Relaxed point defects in ScMoGe (Pnma)

Each is one defect in a periodic cell, named by the atoms that it adds and removes. Nearby atoms may have rearranged, and its site needn't be the most stable one. Unless it was free, the lattice is the bulk crystal's, which may come from another functional.

One Sc vacancy (Ge16Mo16Sc15), relaxed in r2SCAN:
47
Lattice="-7.077 -7.134 0 7.077 0 8.3051 14.154 14.2679 16.6103" pbc="T T T"
Ge -1.774 -2.664 1.175
Sc -3.88 -4.452 1.353
Sc -0.342 -0.858 2.789
Ge 1.816 0.892 2.971
Mo 2.719 -0.886 4.604
Mo 2.719 2.67 4.604
Ge -1.749 -4.46 5.333
Sc 0.345 -2.688 5.538
Sc 3.916 0.892 6.946
Ge 1.735 -0.833 7.08
Mo 6.231 6.234 7.848
Mo 6.231 2.677 7.85
Mo 0.856 -6.242 8.771
Mo 0.858 -2.663 8.759
Ge 5.291 0.892 9.475
Ge 5.303 4.447 9.481
Sc 3.165 -0.899 9.665
Sc 3.165 2.683 9.665
Sc 6.735 2.641 11.095
Sc 6.724 6.243 11.08
Ge 8.823 4.446 11.296
Ge 8.819 8.026 11.28
Mo 4.376 -2.675 12.021
Mo 4.352 0.892 11.985
Mo 9.755 6.239 12.914
Mo 9.755 9.813 12.914
Ge 5.354 -0.826 13.623
Ge 5.354 2.609 13.623
Sc 7.422 4.471 13.843
Sc 10.967 4.46 15.233
Sc 10.965 8.026 15.238
Ge 8.812 2.616 15.385
Ge 8.856 6.239 15.441
Mo 13.308 9.817 16.153
Mo 13.308 13.374 16.155
Mo 7.923 0.892 17.065
Mo 7.935 4.447 17.065
Ge 12.386 8.026 17.776
Sc 10.274 6.235 17.963
Sc 13.801 9.808 19.385
Ge 15.9 11.606 19.601
Mo 11.453 4.459 20.327
Mo 11.49 8.026 20.313
Ge 12.405 6.243 21.944
Sc 14.515 8.026 22.129
Sc 18.044 11.591 23.539
Ge 15.933 9.812 23.746

One Mo vacancy (Ge16Mo15Sc16), relaxed in r2SCAN:
47
Lattice="-7.077 -7.134 0 7.077 0 8.3051 14.154 14.2679 16.6103" pbc="T T T"
Ge -1.785 -2.688 1.163
Sc -3.927 -4.455 1.383
Sc -0.343 -0.885 2.752
Ge 1.761 0.892 3.055
Mo 2.707 -0.898 4.637
Mo 2.707 2.681 4.637
Ge -1.748 -4.446 5.341
Sc 0.385 -2.696 5.552
Sc 3.93 0.892 6.929
Ge 1.795 -0.872 7.139
Mo 6.229 6.246 7.835
Mo 6.252 2.719 7.865
Mo 0.85 -2.62 8.762
Ge 5.359 0.892 9.41
Ge 5.292 4.471 9.468
Sc 3.192 -0.872 9.695
Sc 3.192 2.656 9.695
Sc 6.734 2.669 11.058
Sc 6.719 6.251 11.091
Ge 8.834 4.466 11.304
Ge 8.838 8.026 11.31
Mo 4.394 -2.684 11.994
Mo 4.42 0.892 11.973
Mo 9.776 6.251 12.93
Mo 9.776 9.8 12.93
Ge 5.336 -0.912 13.604
Ge 5.336 2.696 13.604
Sc 7.429 0.892 13.83
Sc 7.462 4.48 13.857
Sc 10.95 4.487 15.246
Sc 11.038 8.026 15.18
Ge 8.872 2.655 15.445
Ge 8.827 6.3 15.511
Mo 13.306 9.805 16.141
Mo 13.329 13.333 16.17
Mo 7.931 0.892 17.085
Mo 7.927 4.404 17.067
Ge 12.359 8.026 17.775
Sc 10.227 6.239 17.993
Sc 13.796 9.8 19.396
Ge 15.911 11.585 19.609
Mo 11.471 4.468 20.299
Mo 11.474 8.026 20.31
Ge 12.406 6.229 21.952
Sc 14.491 8.026 22.177
Sc 18.027 11.564 23.551
Ge 15.904 9.752 23.817

One Ge vacancy (Ge15Mo16Sc16), relaxed in r2SCAN:
47
Lattice="-7.077 -7.134 0 7.077 0 8.3051 14.154 14.2679 16.6103" pbc="T T T"
Ge -1.77 -2.67 1.154
Sc -3.906 -4.452 1.363
Sc -0.346 -0.886 2.77
Mo 2.714 -0.831 4.576
Mo 2.714 2.615 4.576
Ge -1.769 -4.479 5.323
Sc 0.352 -2.664 5.501
Sc 3.883 0.892 6.94
Ge 1.767 -0.886 7.127
Mo 6.236 2.656 7.841
Mo 6.217 6.249 7.838
Mo 0.87 -6.242 8.758
Mo 0.863 -2.678 8.758
Ge 5.308 0.892 9.485
Ge 5.307 4.454 9.46
Sc 3.182 -0.894 9.673
Sc 3.182 2.678 9.673
Sc 6.731 2.669 11.075
Sc 6.72 6.227 11.078
Ge 8.842 4.429 11.274
Ge 8.83 8.026 11.29
Mo 4.389 -2.688 11.991
Mo 4.394 0.892 11.989
Mo 9.757 6.237 12.91
Mo 9.757 9.814 12.91
Ge 5.303 -0.895 13.619
Ge 5.303 2.679 13.619
Sc 7.429 4.448 13.806
Sc 7.422 0.892 13.852
Sc 10.969 4.443 15.228
Sc 10.965 8.026 15.235
Ge 8.844 2.67 15.432
Ge 8.864 6.229 15.429
Mo 13.294 9.802 16.143
Mo 13.313 13.395 16.146
Mo 7.93 0.892 17.075
Mo 7.94 4.461 17.063
Ge 12.359 8.026 17.757
Sc 10.248 6.235 17.973
Sc 13.797 9.824 19.384
Ge 15.919 11.623 19.579
Mo 11.466 4.472 20.296
Mo 11.391 8.026 20.274
Ge 12.385 6.263 21.933
Sc 14.532 8.026 22.156
Sc 18.046 11.609 23.533
Ge 15.941 9.823 23.734
